Relaxed structures: Pmmn Ag3Sn(001) on Pnma TlF3(010)

1 cell of Ag3Sn(001) on 1 of TlF3(010), with [100] along [001]; the film is strained by −0.7% and −1.5% in the plane and +1.5% along its normal. The learned potential PET-MAD placed the film on the substrate, for up to three pairs of terminations. DFT then relaxed up to 6 Å on each side of the interface, with the rest of the substrate held and the rest of the film rigid, and the same atoms of each slab alone.

The interface (18 Ag, 36 F, 6 Sn and 12 Tl atoms), relaxed in r2SCAN+rVV10:
72
Lattice="4.6944 0 0 0 5.9788 0 0 0 50.4" pbc="T T F"
F 3.861 0.972 6.746
F 3.186 3.962 6.743
F 1.648 0.248 7.859
F 0.702 3.237 7.865
Tl 2.62 2.244 8.011
Tl 4.426 5.232 8.013
F 3.937 0.983 9.347
F 3.105 3.977 9.346
F 1.609 2.034 10.211
F 0.74 5.021 10.211
Tl 0.202 0.774 11.511
F 4.123 2.785 11.526
Tl 2.146 3.764 11.51
F 2.919 5.774 11.527
F 1.638 2.001 12.786
F 0.709 4.99 12.786
F 3.986 0.988 13.705
F 3.056 3.978 13.705
F 1.782 0.183 14.984
Tl 2.546 2.21 14.984
F 0.565 3.172 14.984
Tl 4.495 5.199 14.984
F 3.986 0.988 16.264
F 3.056 3.978 16.264
F 1.638 2.001 17.183
F 0.709 4.99 17.183
Tl 0.199 0.78 18.463
F 4.129 2.807 18.463
Tl 2.148 3.769 18.463
F 2.912 5.796 18.463
F 1.638 2.001 19.743
F 0.709 4.99 19.743
F 3.986 0.988 20.661
F 3.056 3.978 20.661
Tl 4.507 5.149 21.792
Tl 2.63 2.158 22.014
F 0.7 3.16 22.019
F 1.828 0.041 22.072
F 4.096 0.718 23.279
F 3.417 3.961 23.338
F 1.951 1.953 24.098
Tl 1.766 5.391 24.733
Tl 4.364 2.26 25.452
F 3.763 5.32 26.636
F 2.038 3.344 26.687
F 1.797 0.258 28.208
F 4.504 3.214 28.201
Sn 2.817 4.451 28.159
F 4.071 5.564 29.392
Ag 3.353 1.827 29.645
Ag 1.204 3.496 30.261
Ag 1.157 0.438 30.537
Ag 3.464 3.499 31.92
Ag 3.437 0.456 32.164
Sn 1.064 1.997 32.857
Ag 1.08 4.902 32.933
Sn 3.408 4.914 34.648
Ag 3.408 1.925 34.694
Ag 1.06 0.425 35.555
Ag 1.062 3.425 35.558
Ag 3.408 0.436 37.251
Ag 3.408 3.414 37.251
Ag 1.061 4.914 38.113
Sn 1.061 1.925 38.159
Ag 3.407 1.923 39.945
Sn 3.408 4.914 39.87
Ag 1.061 0.452 40.764
Ag 1.063 3.395 40.764
Ag 3.41 0.46 42.513
Ag 3.412 3.389 42.514
Ag 1.063 4.912 43.191
Sn 1.062 1.926 43.412

The slab of Pnma TlF3(010) alone (36 F and 12 Tl atoms), relaxed in r2SCAN+rVV10:
48
Lattice="4.6944 0 0 0 5.9788 0 0 0 33.6" pbc="T T F"
F 3.861 0.972 6.822
F 3.186 3.962 6.819
F 1.648 0.248 7.935
F 0.702 3.237 7.941
Tl 2.62 2.244 8.087
Tl 4.426 5.232 8.089
F 3.937 0.983 9.423
F 3.105 3.977 9.422
F 1.609 2.034 10.287
F 0.74 5.021 10.287
Tl 0.202 0.774 11.586
F 4.123 2.785 11.602
Tl 2.146 3.764 11.586
F 2.919 5.774 11.603
F 1.638 2.001 12.862
F 0.709 4.99 12.862
F 3.986 0.988 13.78
F 3.056 3.978 13.78
F 1.782 0.183 15.06
Tl 2.546 2.21 15.06
F 0.565 3.172 15.06
Tl 4.495 5.199 15.06
F 3.986 0.988 16.34
F 3.056 3.978 16.34
F 1.638 2.001 17.259
F 0.709 4.99 17.259
Tl 0.199 0.78 18.539
F 4.129 2.807 18.539
Tl 2.148 3.769 18.539
F 2.912 5.796 18.539
F 1.638 2.001 19.818
F 0.709 4.99 19.818
F 3.986 0.988 20.737
F 3.056 3.978 20.737
F 1.771 0.195 21.999
Tl 2.552 2.211 22.012
F 0.576 3.183 21.996
Tl 4.491 5.2 22.012
F 3.952 0.957 23.317
F 3.092 3.945 23.319
F 1.593 1.996 24.175
F 0.759 4.986 24.175
Tl 0.27 0.755 25.499
Tl 2.078 3.745 25.5
F 3.989 2.747 25.651
F 3.053 5.737 25.651
F 1.51 2.03 26.769
F 0.836 5.019 26.769

The strained slab of Pmmn Ag3Sn(001) alone (18 Ag and 6 Sn atoms), relaxed in r2SCAN+rVV10:
24
Lattice="4.6944 0 0 0 5.9788 0 0 0 28" pbc="T T F"
Sn 3.317 4.668 6.962
Ag 3.317 1.679 7.244
Ag 0.97 0.15 7.914
Ag 0.97 3.207 7.915
Ag 3.317 0.155 9.639
Ag 3.317 3.205 9.638
Sn 0.97 1.68 10.479
Ag 0.97 4.669 10.48
Sn 3.317 4.671 12.243
Ag 3.316 1.682 12.289
Ag 0.968 0.182 13.149
Ag 0.97 3.182 13.153
Ag 3.317 0.193 14.845
Ag 3.316 3.171 14.845
Ag 0.969 4.672 15.708
Sn 0.969 1.682 15.754
Ag 3.315 1.681 17.54
Sn 3.317 4.671 17.465
Ag 0.97 0.209 18.359
Ag 0.971 3.153 18.359
Ag 3.319 0.217 20.108
Ag 3.32 3.146 20.109
Ag 0.972 4.67 20.785
Sn 0.97 1.683 21.007
